Relaxed structures from a DFT study of a vacancy of O next to a vacancy of Zr in HfZrO4 (Pc); polar orthorhombic phase, Hf and Zr in alternate (001) planes, on the O site with 2 Zr at 2.04 to 2.16 Å and 1 Hf at 2.13 Å

They can include metastable forms, forms that only their symmetry keeps from distorting, and reference structures, such as a clean host or a free molecule. Many lattices were held, and may come from another functional. Learned potentials proposed many of the starting structures, and made any amorphous part.

A supercell with the defect (24 Hf, 95 O and 23 Zr atoms, charge -2), relaxed in r2SCAN:
142
Lattice="-5.2731 -10.1022 5.0861 -5.25 5.0511 -10.1482 5.2808 -5.0511 -10.1641" pbc="T T T"
O -1.364 -4.841 -16.476
O -1.436 0.298 -16.379
O -0.711 -2.2 -15.551
Hf -2.444 -6.229 -15.214
Hf 0.203 -3.861 -15.176
Hf -2.367 -1.153 -15.233
O -3.806 -5.229 -13.953
O -3.81 -0.183 -13.956
O -1.188 -4.86 -13.932
O -1.179 0.221 -13.897
O -4.569 -7.905 -13.416
O -1.908 -7.238 -13.432
O -4.561 -2.895 -13.418
O 0.705 -2.937 -13.31
O -1.995 -2.1 -13.25
Zr -2.809 -8.969 -12.678
Zr -5.399 -6.239 -12.657
Zr -0.14 -6.239 -12.667
Zr -2.766 -3.855 -12.66
Zr 2.518 -3.878 -12.667
Zr -0.155 -1.207 -12.683
Zr -2.755 1.183 -12.682
O 3.904 -4.911 -11.459
O -3.884 -10.235 -11.355
O -1.32 -9.898 -11.416
O -4.035 -5.188 -11.391
O 1.244 -5.235 -11.4
O -1.395 -4.857 -11.388
O -4.034 -0.226 -11.402
O -1.41 0.205 -11.352
O -3.384 -7.832 -10.894
O -5.978 -2.182 -10.885
O -5.961 -7.215 -10.823
O -0.72 -7.232 -10.839
O 1.929 -2.86 -10.84
O -3.335 -2.835 -10.811
O -0.718 -2.169 -10.783
O -3.402 2.202 -10.831
Hf -5.142 1.11 -10.294
Hf -2.476 -11.23 -10.191
Hf -5.077 -9.008 -10.214
Hf 0.207 -8.924 -10.154
Hf -2.463 -6.221 -10.14
Hf 2.885 -6.223 -10.085
Hf 0.204 -3.895 -10.149
Hf -5.081 -3.85 -10.138
Hf -2.432 -1.151 -10.102
O 3.891 -4.685 -9
O -3.85 -10.321 -8.856
O -1.212 -9.919 -8.897
O 1.379 -5.307 -8.878
O -3.835 -5.207 -8.87
O -6.442 -4.844 -8.863
O -1.215 -4.825 -8.869
O -6.396 0.178 -8.903
O -3.824 0.177 -8.852
O -1.132 0.171 -8.841
O 3.355 -7.346 -8.473
O -1.935 -12.283 -8.351
O -4.531 -2.788 -8.365
O 0.661 -7.956 -8.324
O -4.56 -7.935 -8.348
O -7.217 -7.197 -8.304
O -1.953 -7.206 -8.327
O 0.71 -2.912 -8.344
O -7.181 -2.16 -8.342
O -1.965 -2.104 -8.281
Zr -0.159 -11.288 -7.595
Zr -2.8 -8.927 -7.615
Zr 2.508 -8.861 -7.614
Zr -5.407 -6.256 -7.614
Zr -0.147 -6.23 -7.616
Zr -8.047 -3.85 -7.589
Zr -2.772 -3.861 -7.604
Zr 2.552 -3.931 -7.62
Zr -0.082 -1.233 -7.6
Zr -5.405 -1.147 -7.569
Zr -2.604 1.174 -7.465
O -9.296 -5.243 -6.358
O -4.045 -10.295 -6.315
O 1.221 -10.296 -6.322
O -1.41 -9.913 -6.327
O -4.039 -5.237 -6.331
O 1.227 -5.229 -6.341
O -1.408 -4.864 -6.331
O -6.663 -4.841 -6.319
O -3.976 -0.21 -6.33
O -1.336 0.142 -6.293
O -0.724 -12.313 -5.791
O -3.357 -7.905 -5.788
O 1.911 -7.881 -5.809
O -5.988 -7.252 -5.789
O -0.721 -7.242 -5.77
O -3.354 -2.876 -5.774
O -8.625 -2.823 -5.821
O 1.881 -2.808 -5.771
O -5.977 -2.185 -5.795
O -0.724 -2.219 -5.79
O -3.365 2.178 -5.796
Hf -5.083 -8.934 -5.069
Hf 0.197 -8.933 -5.089
Hf -7.74 -6.204 -5.085
Hf -2.45 -6.221 -5.083
Hf -5.098 -3.887 -5.07
Hf 0.209 -3.887 -5.078
Hf -2.451 -1.203 -5.058
Hf 0.165 -14.039 -5.013
Hf -2.431 -11.294 -5.049
O -8.99 -5.107 -3.913
O -3.814 -10.28 -3.805
O -1.184 -9.898 -3.806
O -3.819 -5.233 -3.812
O -6.416 -4.912 -3.804
O -1.195 -4.872 -3.821
O -3.813 -0.208 -3.786
O -1.187 0.184 -3.824
O -4.584 -7.931 -3.263
O -7.317 -7.226 -3.268
O -1.948 -7.217 -3.268
O -4.574 -2.881 -3.273
O -1.927 -2.185 -3.285
O -1.965 -12.203 -3.189
O 0.694 -2.909 -3.238
Zr -0.149 -6.257 -2.584
Zr -0.14 -1.173 -2.553
Zr -2.772 -8.927 -2.54
Zr -5.406 -6.227 -2.529
Zr -2.805 -3.846 -2.539
O -4.025 -10.274 -1.253
O -4.023 -5.266 -1.254
O -1.408 -4.869 -1.279
O -1.409 -9.88 -1.24
O -6.051 -7.308 -0.784
O -3.387 -2.848 -0.754
O -0.724 -2.223 -0.758
O -3.362 -7.892 -0.716
Hf -2.438 -11.28 0
Hf -5.069 -8.923 0.015
Hf -2.459 -6.23 0.013
O -3.831 -10.277 1.259
O -3.822 -5.224 1.265
O -4.57 -7.907 1.784
